Relaxed point defects in SbY2Te2K (P-3m1)

Each is one defect in a periodic cell, named by the atoms that it adds and removes. Nearby atoms may have rearranged, and its site needn't be the most stable one. Unless it was free, the lattice is the bulk crystal's, which may come from another functional.

Sb in place of one K atom (K8Sb10Te18Y18, charge +1, atomic moments summing to 0.5 μB), relaxed in r2SCAN+rVV10:
54
Lattice="-13.2752 0 0 -6.6376 -11.4966 0 -6.6376 3.8322 11.7078" pbc="T T T"
Sb -15.491 -11.485 0.003
Sb -17.7 -7.705 0.043
Sb -15.467 -3.846 0.041
Sb -11.076 -3.849 0.008
Sb -6.643 -3.841 0.011
Sb -0.018 -0.009 0.012
Y -15.403 -8.906 1.725
Y -13.262 -5.204 1.74
Y -11.047 -1.299 1.733
Y -2.3 -1.239 1.744
Y -11.086 -8.937 1.791
Y -6.734 -8.919 1.752
Y -8.853 -5.109 1.802
Y -4.436 -5.121 1.801
Y -6.653 -1.289 1.795
Te -13.308 -10.224 3.509
Te -8.899 -10.223 3.472
Te -15.473 -6.399 3.502
Te -11.079 -6.377 3.515
Te -6.65 -6.407 3.508
Te -4.44 -2.561 3.504
Te -8.888 -2.545 3.504
Te -17.818 -10.273 3.598
Te -13.316 -2.426 3.586
Sb -12.874 -0.213 5.433
K -6.662 -3.84 5.847
K -22.116 -7.731 5.857
K -13.268 -7.678 5.872
K -17.698 -7.646 5.878
K -15.517 -3.836 5.875
K -11.069 -3.815 5.886
K -17.673 -0.002 5.854
K -8.851 -0.022 5.887
Te -13.257 2.461 8.147
Te -22.138 -5.133 8.2
Te -17.713 -5.115 8.201
Te -13.283 -5.108 8.209
Te -19.914 -1.29 8.208
Te -15.431 -1.251 8.164
Te -17.703 2.538 8.221
Te -8.853 2.54 8.214
Te -11.027 -1.291 8.268
Y -24.354 -6.399 9.917
Y -19.919 -6.431 9.861
Y -15.494 -6.395 9.903
Y -22.116 -2.579 9.926
Y -13.278 -2.554 9.921
Y -17.667 -2.538 9.856
Y -19.921 1.272 9.922
Y -15.476 1.265 9.906
Y -11.058 1.268 9.937
Sb -17.742 -7.652 11.687
Sb -19.887 -3.854 11.674
Sb -15.518 -3.822 11.691

Sb in place of one K atom (K8Sb10Te18Y18, charge -1, atomic moments summing to 0.5 μB), relaxed in r2SCAN+rVV10:
54
Lattice="-13.2752 0 0 -6.6376 -11.4966 0 -6.6376 3.8322 11.7078" pbc="T T T"
Sb -15.468 -3.827 0.007
Sb -11.062 -3.825 0
Sb -6.621 -3.822 0.007
Y -11.01 -1.24 1.736
Y -15.491 -8.941 1.799
Y -11.047 -8.918 1.788
Y -6.623 -8.941 1.773
Y -13.264 -5.163 1.753
Y -8.847 -5.1 1.768
Y -4.412 -5.104 1.776
Y -6.624 -1.274 1.787
Y -2.225 -1.24 1.752
Te -8.835 -10.194 3.446
Te -13.225 -2.549 3.36
Te -17.716 -10.211 3.464
Te -13.259 -10.215 3.509
Te -15.49 -6.394 3.505
Te -11.047 -6.365 3.525
Te -6.633 -6.37 3.487
Te -8.849 -2.541 3.493
Te -4.408 -2.547 3.495
K -17.744 -7.747 5.848
K -6.638 -3.822 5.843
K -17.59 -0.004 5.834
K -8.923 0.023 5.836
K -22.061 -7.735 5.852
K -13.261 -7.669 5.851
K -15.524 -3.912 5.854
K -11.109 -3.753 5.861
Sb -13.709 -1.028 5.861
Te -22.13 -5.097 8.177
Te -17.698 -5.111 8.195
Te -13.269 -5.111 8.193
Te -19.9 -1.254 8.175
Te -11.036 -1.23 8.241
Te -13.251 2.543 8.219
Te -17.682 2.559 8.197
Te -8.83 2.568 8.206
Te -15.525 -1.226 8.324
Y -24.333 -6.375 9.906
Y -19.91 -6.392 9.896
Y -15.481 -6.369 9.919
Y -17.737 -2.565 9.947
Y -22.109 -2.543 9.912
Y -13.246 -2.541 9.91
Y -19.897 1.286 9.922
Y -15.472 1.33 9.95
Y -11.059 1.302 9.927
Sb -22.1 -7.63 11.701
Sb -17.707 -7.638 11.703
Sb -13.264 -7.645 11.683
Sb -19.919 -3.848 11.693
Sb -15.482 -3.81 11.69
Sb -11.044 -3.819 11.687

K in place of one Te atom (K10Sb9Te17Y18, charge +1), relaxed in r2SCAN+rVV10:
54
Lattice="-13.2752 0 0 -6.6376 -11.4966 0 -6.6376 3.8322 11.7078" pbc="T T T"
Sb -13.309 -7.691 0.024
Sb -8.809 -7.694 0.029
Y -11.061 -1.304 1.59
Y -15.528 -8.947 1.697
Y -6.588 -8.946 1.708
Y -11.059 -8.948 1.783
Y -13.277 -5.093 1.787
Y -8.84 -5.097 1.796
Y -4.427 -5.091 1.761
Y -6.643 -1.262 1.762
Y -2.217 -1.265 1.761
Te -13.339 -10.207 3.496
Te -8.785 -10.213 3.499
Te -15.506 -6.42 3.47
Te -11.062 -6.381 3.48
Te -6.615 -6.419 3.477
Te -4.431 -2.537 3.492
Te -13.211 -2.441 3.493
Te -8.922 -2.448 3.491
K -11.063 0.714 4.738
K -13.261 -7.64 5.832
K -8.85 -7.646 5.831
K -11.064 -3.875 5.838
K -15.475 -3.838 5.812
K -6.648 -3.835 5.819
K -4.425 0.019 5.832
K -17.69 -7.393 5.911
K -13.728 -0.183 6.053
K -8.393 -0.178 6.058
Te -11.06 -1.237 8.084
Te -13.248 2.534 8.116
Te -8.862 2.537 8.121
Te -22.109 -5.099 8.18
Te -17.696 -5.06 8.211
Te -13.283 -5.097 8.182
Te -17.694 2.551 8.17
Te -19.793 -1.356 8.302
Te -15.59 -1.352 8.293
Y -24.333 -6.378 9.871
Y -19.899 -6.392 9.88
Y -15.495 -6.391 9.883
Y -22.123 -2.547 9.887
Y -13.27 -2.547 9.895
Y -19.911 1.278 9.881
Y -15.481 1.281 9.88
Y -11.057 1.285 9.887
Y -17.69 -2.629 10.034
Sb -22.108 -7.657 11.647
Sb -13.295 -7.66 11.649
Sb -17.7 -7.659 11.689
Sb -11.059 -3.806 11.659
Sb -17.693 -0.009 11.684
Sb -13.279 0.007 11.684
Sb -8.845 0.004 11.686

K in place of one Te atom (K10Sb9Te17Y18, charge +3), relaxed in r2SCAN+rVV10:
54
Lattice="-13.2752 0 0 -6.6376 -11.4966 0 -6.6376 3.8322 11.7078" pbc="T T T"
Sb -11.061 -11.474 0.028
Sb -15.468 -3.843 0.032
Sb -6.65 -3.84 0.031
Sb -15.534 -11.466 0.083
Sb -17.695 -7.719 0.085
Sb -13.233 0.022 0.07
Y -15.189 -8.766 1.522
Y -6.931 -8.766 1.511
Y -11.061 -1.63 1.5
Y -11.057 -8.948 1.834
Y -13.283 -5.1 1.843
Y -8.839 -5.102 1.842
Y -4.425 -5.1 1.805
Y -6.631 -1.277 1.803
Y -2.217 -1.277 1.801
Te -13.39 -10.189 3.509
Te -8.719 -10.19 3.506
Te -15.524 -6.5 3.511
Te -6.606 -6.503 3.504
Te -11.062 -6.384 3.516
Te -8.94 -2.458 3.501
Te -4.424 -2.548 3.529
Te -13.183 -2.445 3.508
K -17.718 -10.273 3.559
K -15.453 -3.846 5.825
K -6.669 -3.849 5.825
K -4.42 0.037 5.827
K -8.874 -7.651 5.888
K -13.247 -7.649 5.889
K -11.06 -3.861 5.889
K -17.698 -7.513 5.995
K -13.416 -0.078 6.009
K -8.708 -0.075 5.999
Te -22.111 -5.106 8.23
Te -17.7 -5.131 8.195
Te -13.283 -5.101 8.228
Te -19.922 -1.276 8.2
Te -15.473 -1.274 8.207
Te -11.056 -1.261 8.214
Te -17.694 2.536 8.231
Te -13.259 2.544 8.215
Te -8.857 2.542 8.212
Y -17.696 -2.562 9.741
Y -24.336 -6.387 9.91
Y -19.899 -6.399 9.904
Y -15.491 -6.401 9.903
Y -22.126 -2.539 9.903
Y -13.26 -2.538 9.903
Y -19.925 1.277 9.904
Y -15.466 1.278 9.905
Y -11.057 1.28 9.972
Sb -19.776 -3.754 11.628
Sb -15.619 -3.753 11.623
Sb -17.699 -0.169 11.619

K in place of one Te atom (K10Sb9Te17Y18, charge +2, atomic moments summing to 0.4 μB), relaxed in r2SCAN+rVV10:
54
Lattice="-13.2752 0 0 -6.6376 -11.4966 0 -6.6376 3.8322 11.7078" pbc="T T T"
Sb -11.063 -11.484 -0.001
Sb -13.267 -7.665 0.01
Sb -8.849 -7.664 0.01
Y -11.062 -1.417 1.519
Y -15.436 -8.883 1.642
Y -6.681 -8.891 1.651
Y -11.06 -8.95 1.813
Y -13.279 -5.094 1.81
Y -8.84 -5.093 1.816
Y -4.425 -5.087 1.777
Y -6.644 -1.26 1.776
Y -2.208 -1.262 1.777
Te -13.379 -10.197 3.501
Te -8.755 -10.201 3.502
Te -15.515 -6.433 3.484
Te -11.06 -6.378 3.492
Te -6.614 -6.436 3.481
Te -4.429 -2.533 3.493
Te -13.189 -2.425 3.5
Te -8.94 -2.426 3.498
K -11.045 0.614 4.606
K -13.258 -7.638 5.85
K -8.859 -7.64 5.85
K -15.475 -3.834 5.814
K -6.648 -3.836 5.816
K -4.425 0.02 5.826
K -17.696 -7.444 5.919
K -11.062 -3.869 5.855
K -13.683 -0.153 6.062
K -8.429 -0.154 6.07
Te -11.057 -1.224 8.096
Te -13.252 2.537 8.142
Te -8.862 2.537 8.146
Te -22.103 -5.093 8.19
Te -17.696 -5.09 8.208
Te -13.294 -5.089 8.191
Te -17.694 2.536 8.182
Te -19.808 -1.344 8.285
Te -15.577 -1.337 8.28
Y -24.337 -6.381 9.856
Y -19.895 -6.393 9.882
Y -15.496 -6.394 9.885
Y -22.128 -2.535 9.884
Y -13.263 -2.534 9.886
Y -19.918 1.275 9.883
Y -15.472 1.278 9.883
Y -11.057 1.286 9.911
Y -17.69 -2.629 9.965
Sb -13.277 -7.652 11.67
Sb -22.127 -7.648 11.675
Sb -11.061 -3.82 11.676
Sb -17.699 -0.071 11.665
Sb -22.115 0.005 11.703
Sb -13.282 0.009 11.702

K in place of one Sb atom (K10Sb8Te18Y18, charge +3, atomic moments summing to 0.6 μB), relaxed in r2SCAN+rVV10:
54
Lattice="-13.2752 0 0 -6.6376 -11.4966 0 -6.6376 3.8322 11.7078" pbc="T T T"
K -19.896 -11.476 0.005
Sb -15.533 -11.495 0
Sb -17.726 -7.717 0.003
Sb -8.824 -7.716 0.004
Sb -6.639 -3.838 0.01
Y -15.464 -8.929 1.803
Y -11.088 -8.934 1.796
Y -13.279 -5.13 1.794
Y -8.868 -5.119 1.763
Y -4.411 -5.116 1.763
Y -6.638 -1.266 1.766
Y -6.633 -8.595 1.999
Y -10.761 -1.442 1.99
Y -2.508 -1.444 1.976
Te -13.274 -2.448 3.348
Te -17.778 -10.258 3.372
Te -8.76 -10.263 3.354
Te -13.275 -10.232 3.512
Te -15.496 -6.377 3.51
Te -11.061 -6.382 3.506
Te -6.637 -6.239 3.618
Te -8.727 -2.628 3.614
Te -4.54 -2.62 3.61
K -17.661 -7.729 5.856
K -13.278 -7.67 5.851
K -8.893 -7.732 5.854
K -19.906 -3.825 5.856
K -15.394 -3.831 5.855
K -11.152 -3.839 5.857
K -13.274 0.002 5.857
K -17.656 0.067 5.854
K -8.89 0.062 5.852
Te -22.004 -5.04 8.091
Te -17.819 -5.04 8.097
Te -19.912 -1.417 8.098
Te -15.49 -1.285 8.203
Te -11.056 -1.291 8.197
Te -13.276 2.564 8.197
Te -8.776 2.59 8.332
Te -13.277 -5.222 8.358
Te -17.788 2.598 8.354
Y -24.033 -6.219 9.72
Y -15.788 -6.231 9.722
Y -19.92 0.941 9.719
Y -19.912 -6.401 9.941
Y -22.138 -2.548 9.945
Y -17.683 -2.547 9.946
Y -13.273 -2.54 9.914
Y -15.463 1.265 9.912
Y -11.087 1.26 9.904
Sb -19.912 -3.83 11.699
Sb -17.726 0.047 11.706
Sb -8.827 0.046 11.705
Sb -11.02 3.827 11.706

K in place of one Y atom (K10Sb9Te18Y17, charge -2), relaxed in r2SCAN+rVV10:
54
Lattice="-13.2752 0 0 -6.6376 -11.4966 0 -6.6376 3.8322 11.7078" pbc="T T T"
Y -13.28 -5.111 1.749
Y -15.531 -8.956 1.794
Y -11.027 -8.957 1.791
Y -8.826 -5.136 1.79
Y -4.459 -5.138 1.789
Y -6.641 -1.28 1.782
Y -11.073 -1.241 1.79
Y -2.207 -1.238 1.788
K -19.914 -8.942 1.965
Te -13.28 -10.215 3.474
Te -15.48 -6.377 3.493
Te -11.079 -6.379 3.492
Te -13.28 -2.567 3.492
Te -8.854 -2.552 3.476
Te -4.428 -2.552 3.474
Te -6.64 -6.153 3.628
Te -10.87 1.163 3.63
Te -2.409 1.164 3.627
K -17.721 -7.673 5.804
K -13.276 -7.679 5.838
K -8.832 -7.675 5.801
K -15.5 -3.823 5.838
K -11.05 -3.824 5.835
K -13.278 0.019 5.804
K -6.638 -3.744 5.898
K -8.773 -0.042 5.897
K -4.501 -0.042 5.897
Te -22.131 -5.127 8.181
Te -17.693 -5.126 8.183
Te -13.271 -5.11 8.185
Te -19.909 -1.278 8.219
Te -15.472 -1.277 8.186
Te -11.077 -1.274 8.18
Te -17.689 2.569 8.183
Te -13.273 2.553 8.189
Te -8.863 2.567 8.18
Y -19.914 -6.379 9.903
Y -22.133 -2.56 9.916
Y -17.692 -2.563 9.917
Y -19.915 1.286 9.914
Y -15.495 1.273 9.904
Y -11.056 1.271 9.905
Y -24.362 -6.373 9.955
Y -15.463 -6.374 9.952
Y -13.274 -2.584 9.956
Sb -22.121 -7.666 11.683
Sb -17.708 -7.667 11.684
Sb -19.914 -3.845 11.702
Sb -15.543 -3.798 11.661
Sb -11.007 -3.799 11.659
Sb -17.693 0.006 11.7
Sb -13.278 0.006 11.683
Sb -8.861 0.006 11.7
Sb -19.911 3.764 11.662

Y in place of one Te atom (K9Sb9Te17Y19, charge +1, atomic moments summing to 1.4 μB), loosely relaxed in r2SCAN+rVV10:
54
Lattice="-13.2752 0 0 -6.6376 -11.4966 0 -6.6376 3.8322 11.7078" pbc="T T T"
Sb -15.404 -11.477 0.012
Sb -11.022 -11.471 0.03
Sb -17.633 -7.596 0.004
Sb -15.442 -3.812 0.035
Sb -6.607 -3.819 0.024
Sb -13.306 -7.688 0.05
Sb -19.803 -11.432 0.189
Y -6.777 -8.545 1.492
Y -10.795 -1.6 1.533
Y -15.488 -8.934 1.806
Y -11.047 -8.91 1.796
Y -13.244 -5.11 1.804
Y -8.824 -5.103 1.813
Y -4.385 -5.075 1.816
Y -6.583 -1.264 1.819
Y -2.232 -1.286 1.782
Y -12.359 0.556 3.272
Te -13.272 -10.197 3.531
Te -8.703 -10.161 3.526
Te -15.461 -6.395 3.531
Te -11.043 -6.372 3.535
Te -6.602 -6.357 3.545
Te -13.149 -2.442 3.53
Te -8.789 -2.556 3.55
Te -4.365 -2.524 3.562
K -17.652 -7.725 5.838
K -8.909 0.077 5.82
K -13.241 -7.652 5.894
K -22.099 -7.625 5.9
K -19.871 -3.813 5.891
K -15.418 -3.846 5.872
K -11.008 -3.833 5.902
K -4.416 0.06 5.875
K -13.437 -0.121 6.273
Te -17.663 -5.19 8.164
Te -22.093 -5.097 8.235
Te -11.022 -1.256 8.223
Te -19.966 -1.201 8.163
Te -13.235 2.568 8.218
Te -13.229 -5.102 8.252
Te -15.568 -1.325 8.274
Te -17.669 2.588 8.254
Te -8.808 2.577 8.253
Y -17.839 -2.629 9.821
Y -19.88 -6.375 9.923
Y -15.446 -6.381 9.947
Y -22.094 -2.534 9.924
Y -13.244 -2.521 9.917
Y -15.447 1.277 9.916
Y -24.291 -6.36 9.981
Y -19.886 1.313 9.952
Y -11.029 1.293 9.952
Sb -15.638 -3.744 11.597
Sb -17.695 -0.167 11.608

Y in place of one Te atom (K9Sb9Te17Y19, charge +3, atomic moments summing to 1.2 μB), loosely relaxed in r2SCAN+rVV10:
54
Lattice="-13.2752 0 0 -6.6376 -11.4966 0 -6.6376 3.8322 11.7078" pbc="T T T"
Sb -15.483 -3.835 0.07
Sb -6.641 -3.832 0.073
Sb -4.43 0.013 0.057
Sb -13.212 0.048 0.178
Sb -8.918 0.048 0.182
Sb -17.702 -7.81 0.257
Y -11.068 -1.906 1.53
Y -15.072 -8.63 1.722
Y -7.054 -8.633 1.753
Y -11.067 -8.938 1.852
Y -13.286 -5.109 1.855
Y -8.837 -5.099 1.868
Y -4.424 -5.088 1.879
Y -6.613 -1.273 1.864
Y -2.242 -1.274 1.858
Y -17.698 -10.449 2.182
Te -11.063 -6.372 3.542
Te -13.207 -2.477 3.536
Te -8.932 -2.47 3.536
Te -13.304 -10.206 3.583
Te -8.841 -10.213 3.588
Te -15.471 -6.334 3.605
Te -6.658 -6.33 3.613
Te -4.426 -2.54 3.587
K -17.694 -7.738 5.838
K -22.157 -7.652 5.934
K -13.246 -7.649 5.933
K -11.066 -3.851 5.925
K -15.44 -3.804 5.885
K -6.685 -3.794 5.892
K -17.708 0.032 5.902
K -13.247 0.03 5.922
K -8.878 0.033 5.94
Te -17.698 -5.239 8.135
Te -19.986 -1.247 8.196
Te -15.407 -1.246 8.191
Te -22.12 -5.103 8.281
Te -13.278 -5.102 8.28
Te -11.063 -1.29 8.288
Te -17.696 2.535 8.301
Te -13.266 2.563 8.262
Te -8.853 2.566 8.267
Y -17.69 -2.624 9.622
Y -24.337 -6.377 9.912
Y -19.889 -6.392 9.935
Y -19.952 1.273 9.933
Y -15.442 1.268 9.928
Y -15.495 -6.393 9.952
Y -13.264 -2.55 9.972
Y -22.132 -2.544 9.962
Y -11.061 1.28 9.993
Sb -17.697 -0.281 11.545
Sb -19.75 -3.744 11.612
Sb -15.648 -3.741 11.62

Y in place of one Te atom (K9Sb9Te17Y19, charge +5), loosely relaxed in r2SCAN+rVV10:
54
Lattice="-13.2752 0 0 -6.6376 -11.4966 0 -6.6376 3.8322 11.7078" pbc="T T T"
Sb -15.474 -3.846 0.083
Sb -6.644 -3.84 0.09
Sb -4.425 0.018 0.076
Sb -17.7 -7.78 0.243
Sb -13.201 0.047 0.2
Sb -8.934 0.051 0.219
Y -11.066 -1.928 1.636
Y -14.934 -8.618 1.677
Y -7.199 -8.614 1.672
Y -17.709 -10.244 1.81
Y -11.065 -8.952 1.878
Y -13.292 -5.103 1.893
Y -8.836 -5.099 1.894
Y -4.423 -5.058 1.894
Y -6.594 -1.297 1.886
Y -2.261 -1.304 1.881
Te -13.317 -10.212 3.59
Te -8.801 -10.22 3.581
Te -15.508 -6.427 3.6
Te -11.063 -6.382 3.553
Te -6.618 -6.43 3.59
Te -4.425 -2.551 3.608
Te -13.232 -2.488 3.575
Te -8.897 -2.495 3.571
K -22.156 -7.654 5.947
K -17.701 -7.701 5.947
K -11.066 -3.858 5.943
K -15.449 -3.838 5.89
K -6.676 -3.839 5.885
K -17.698 0.031 5.897
K -13.241 -7.647 5.953
K -13.262 0.01 5.955
K -8.87 0.015 5.952
Te -17.701 -5.208 8.156
Te -19.986 -1.24 8.167
Te -15.413 -1.238 8.177
Te -22.101 -5.095 8.298
Te -13.298 -5.089 8.306
Te -11.061 -1.285 8.296
Te -17.694 2.516 8.313
Te -13.279 2.549 8.291
Te -8.844 2.552 8.29
Y -17.701 -2.57 9.594
Y -24.334 -6.387 9.842
Y -19.863 -6.393 9.923
Y -15.53 -6.396 9.925
Y -22.102 -2.509 9.926
Y -13.286 -2.507 9.937
Y -19.946 1.239 9.928
Y -15.448 1.24 9.937
Y -11.06 1.277 10.007
Sb -19.713 -3.717 11.584
Sb -15.694 -3.71 11.584
Sb -17.702 -0.267 11.58

Y in place of one Te atom (K9Sb9Te17Y19, charge -1), relaxed in r2SCAN+rVV10:
54
Lattice="-13.2752 0 0 -6.6376 -11.4966 0 -6.6376 3.8322 11.7078" pbc="T T T"
Sb -15.502 -3.825 0.043
Sb -6.613 -3.819 0.046
Sb -4.428 -0.018 0.046
Sb -17.698 -7.762 0.184
Sb -13.213 0.043 0.167
Sb -8.922 0.034 0.171
Y -11.045 -1.84 1.63
Y -15.105 -8.657 1.722
Y -7.026 -8.622 1.709
Y -11.048 -8.952 1.767
Y -13.26 -5.083 1.781
Y -8.844 -5.095 1.793
Y -4.412 -5.094 1.834
Y -6.631 -1.258 1.833
Y -2.208 -1.262 1.824
Y -17.759 -10.392 2.24
Te -11.065 -6.392 3.503
Te -13.255 -10.204 3.582
Te -8.846 -10.206 3.579
Te -15.461 -6.318 3.591
Te -6.656 -6.308 3.595
Te -13.269 -2.55 3.567
Te -8.856 -2.562 3.57
Te -4.427 -2.543 3.563
K -17.69 -7.733 5.804
K -22.141 -7.641 5.902
K -13.252 -7.641 5.908
K -11.063 -3.867 5.901
K -19.932 -3.81 5.904
K -15.466 -3.817 5.902
K -17.691 0.021 5.89
K -13.24 0.019 5.885
K -8.881 0.033 5.86
Te -17.701 -5.236 8.129
Te -11.049 -1.288 8.239
Te -19.989 -1.238 8.171
Te -15.402 -1.243 8.178
Te -13.265 2.562 8.227
Te -8.841 2.555 8.232
Te -22.129 -5.109 8.276
Te -13.266 -5.107 8.276
Te -17.694 2.556 8.264
Y -17.704 -2.595 9.684
Y -24.343 -6.402 9.974
Y -19.913 -6.41 9.981
Y -15.496 -6.409 9.978
Y -22.14 -2.547 9.982
Y -13.256 -2.544 9.981
Y -19.931 1.283 9.973
Y -15.464 1.281 9.969
Y -11.061 1.276 9.974
Sb -17.693 -0.215 11.531
Sb -19.764 -3.76 11.61
Sb -15.639 -3.754 11.584

Y in place of one Te atom (K9Sb9Te17Y19, charge +2, atomic moments summing to 0.9 μB), loosely relaxed in r2SCAN+rVV10:
54
Lattice="-13.2752 0 0 -6.6376 -11.4966 0 -6.6376 3.8322 11.7078" pbc="T T T"
Sb -15.416 -11.47 0.024
Sb -11.026 -11.464 0.034
Sb -13.304 -7.68 0.048
Sb -17.635 -7.62 0.021
Sb -15.44 -3.814 0.037
Sb -6.605 -3.823 0.022
Sb -13.157 0.063 0.199
Y -6.807 -8.541 1.468
Y -10.792 -1.623 1.531
Y -15.453 -8.927 1.809
Y -11.059 -8.909 1.803
Y -13.252 -5.119 1.811
Y -8.823 -5.101 1.821
Y -4.38 -5.069 1.827
Y -6.577 -1.267 1.829
Y -2.231 -1.285 1.783
Y -12.378 0.556 3.284
Te -13.263 -10.199 3.538
Te -8.703 -10.161 3.528
Te -15.455 -6.393 3.531
Te -11.041 -6.367 3.528
Te -6.596 -6.374 3.529
Te -13.141 -2.433 3.539
Te -8.791 -2.558 3.552
Te -4.361 -2.524 3.568
K -17.642 -7.713 5.84
K -8.904 0.075 5.817
K -22.099 -7.612 5.9
K -13.237 -7.648 5.894
K -15.421 -3.85 5.87
K -19.872 -3.823 5.882
K -11.006 -3.84 5.908
K -4.416 0.057 5.87
K -13.451 -0.119 6.286
Te -17.667 -5.189 8.168
Te -22.093 -5.091 8.245
Te -11.024 -1.252 8.232
Te -19.97 -1.204 8.16
Te -17.67 2.576 8.247
Te -13.232 2.572 8.226
Te -13.236 -5.102 8.253
Te -15.577 -1.33 8.281
Te -8.803 2.574 8.25
Y -17.846 -2.624 9.795
Y -19.876 -6.375 9.918
Y -15.446 -6.386 9.939
Y -22.091 -2.521 9.913
Y -13.244 -2.511 9.891
Y -15.443 1.279 9.903
Y -24.295 -6.369 9.959
Y -19.883 1.314 9.951
Y -11.019 1.302 9.957
Sb -15.651 -3.736 11.595
Sb -17.691 -0.172 11.609

Y in place of one Te atom (K9Sb9Te17Y19, charge +4, atomic moments summing to 0.4 μB), loosely relaxed in r2SCAN+rVV10:
54
Lattice="-13.2752 0 0 -6.6376 -11.4966 0 -6.6376 3.8322 11.7078" pbc="T T T"
Sb -15.484 -3.843 0.072
Sb -6.638 -3.837 0.076
Sb -4.428 0.009 0.065
Sb -17.699 -7.772 0.237
Sb -13.207 0.045 0.208
Sb -8.925 0.047 0.218
Y -14.959 -8.628 1.73
Y -7.169 -8.63 1.736
Y -11.067 -1.911 1.693
Y -17.701 -10.24 1.884
Y -11.066 -8.947 1.859
Y -13.29 -5.106 1.873
Y -8.835 -5.101 1.878
Y -4.425 -5.065 1.892
Y -6.597 -1.297 1.884
Y -2.26 -1.299 1.878
Te -11.062 -6.382 3.543
Te -13.269 -10.22 3.591
Te -8.859 -10.224 3.587
Te -15.489 -6.379 3.599
Te -6.64 -6.383 3.593
Te -4.426 -2.553 3.606
Te -13.271 -2.535 3.577
Te -8.867 -2.537 3.576
K -17.698 -7.764 5.871
K -22.154 -7.656 5.936
K -13.245 -7.649 5.942
K -11.066 -3.858 5.933
K -19.941 -3.832 5.9
K -15.46 -3.833 5.904
K -17.699 0.02 5.908
K -13.197 0.048 5.874
K -8.93 0.05 5.879
Te -17.7 -5.218 8.157
Te -19.995 -1.232 8.171
Te -15.4 -1.23 8.173
Te -22.109 -5.101 8.294
Te -13.289 -5.095 8.302
Te -11.062 -1.286 8.283
Te -17.694 2.523 8.306
Te -13.281 2.555 8.278
Te -8.841 2.556 8.279
Y -17.696 -2.57 9.621
Y -24.335 -6.389 9.868
Y -19.873 -6.401 9.929
Y -15.517 -6.404 9.936
Y -22.116 -2.514 9.931
Y -13.276 -2.514 9.941
Y -19.947 1.256 9.939
Y -15.448 1.253 9.941
Y -11.06 1.278 9.993
Sb -19.74 -3.732 11.595
Sb -15.663 -3.729 11.601
Sb -17.701 -0.235 11.59

Y in place of one Sb atom (K9Sb8Te18Y19, charge +2, atomic moments summing to 1.4 μB), loosely relaxed in r2SCAN+rVV10:
54
Lattice="-13.2752 0 0 -6.6376 -11.4966 0 -6.6376 3.8322 11.7078" pbc="T T T"
Y -13.219 0.066 0.996
Y -11.087 -8.94 1.747
Y -13.284 -5.128 1.743
Y -15.468 -8.936 1.757
Y -8.864 -5.115 1.77
Y -4.418 -5.114 1.771
Y -6.641 -1.275 1.776
Y -10.634 -1.532 1.942
Y -2.611 -1.506 1.878
Y -6.644 -8.42 1.983
Te -13.274 -2.391 3.228
Te -17.807 -10.272 3.286
Te -8.722 -10.286 3.251
Te -13.276 -10.217 3.49
Te -15.482 -6.389 3.484
Te -11.083 -6.394 3.477
Te -4.581 -2.645 3.647
Te -6.64 -6.138 3.699
Te -8.656 -2.667 3.682
K -17.67 -7.723 5.822
K -13.283 -7.676 5.845
K -8.888 -7.73 5.807
K -15.412 -3.831 5.811
K -11.139 -3.835 5.806
K -13.277 0.001 5.819
K -8.89 0.053 5.821
K -4.383 0.055 5.811
K -19.876 -3.796 6.067
Te -11.064 -1.297 8.149
Te -13.282 2.555 8.149
Te -22.129 -5.122 8.154
Te -17.678 -5.134 8.192
Te -13.28 -5.147 8.228
Te -15.489 -1.289 8.151
Te -19.915 -1.237 8.204
Te -17.731 2.555 8.224
Te -8.833 2.555 8.224
Y -24.258 -6.351 9.808
Y -19.917 -6.393 9.882
Y -15.543 -6.372 9.854
Y -22.134 -2.56 9.882
Y -17.688 -2.553 9.894
Y -13.277 -2.542 9.873
Y -19.92 1.232 9.882
Y -15.469 1.258 9.868
Y -11.095 1.253 9.858
Sb -17.724 -7.677 11.665
Sb -11.087 -3.861 11.686
Sb -19.916 -3.834 11.66
Sb -15.47 -3.847 11.689
Sb -17.691 -0.003 11.679
Sb -13.281 -0.012 11.695
Sb -8.874 -0.019 11.664
Sb -15.503 3.823 11.675

Y in place of one Sb atom (K9Sb8Te18Y19, charge +4), loosely relaxed in r2SCAN+rVV10:
54
Lattice="-13.2752 0 0 -6.6376 -11.4966 0 -6.6376 3.8322 11.7078" pbc="T T T"
Sb -17.779 -7.817 0.047
Sb -8.756 -7.835 0.042
Sb -6.64 -3.914 0.026
Y -6.668 -10.362 0.463
Y -15.428 -8.994 1.764
Y -11.114 -8.997 1.76
Y -13.274 -5.206 1.784
Y -8.917 -5.066 1.796
Y -4.357 -5.07 1.79
Y -10.949 -1.498 1.781
Y -2.328 -1.503 1.785
Y -6.637 -1.334 1.807
Y -6.626 -8.107 2.327
Te -17.935 -10.269 3.157
Te -8.61 -10.269 3.16
Te -13.273 -2.572 3.388
Te -13.269 -10.285 3.521
Te -15.5 -6.472 3.496
Te -11.045 -6.472 3.491
Te -4.41 -2.552 3.546
Te -8.868 -2.546 3.544
Te -6.635 -5.835 3.885
K -17.7 -7.751 5.837
K -22.125 -7.747 5.845
K -15.4 -3.935 5.85
K -11.151 -3.939 5.85
K -13.269 -0.078 5.822
K -17.609 0.027 5.833
K -8.94 0.034 5.825
K -13.27 -7.728 5.867
K -6.646 -3.375 5.975
Te -17.853 -5.06 8.043
Te -21.988 -5.064 8.056
Te -15.466 -1.389 8.174
Te -11.071 -1.393 8.17
Te -17.688 2.489 8.217
Te -13.274 2.481 8.171
Te -8.866 2.485 8.204
Te -19.913 -1.127 8.32
Te -13.278 -5.4 8.554
Y -23.969 -6.418 9.678
Y -15.868 -6.422 9.656
Y -19.912 -6.455 9.879
Y -22.104 -2.575 9.887
Y -17.712 -2.57 9.884
Y -13.266 -2.583 9.918
Y -15.456 1.173 9.871
Y -11.093 1.169 9.866
Y -19.915 1.372 9.992
Sb -19.906 -3.894 11.662
Sb -22.119 -0.073 11.676
Sb -17.705 -0.074 11.674
Sb -15.492 3.748 11.687
Sb -11.051 3.747 11.681
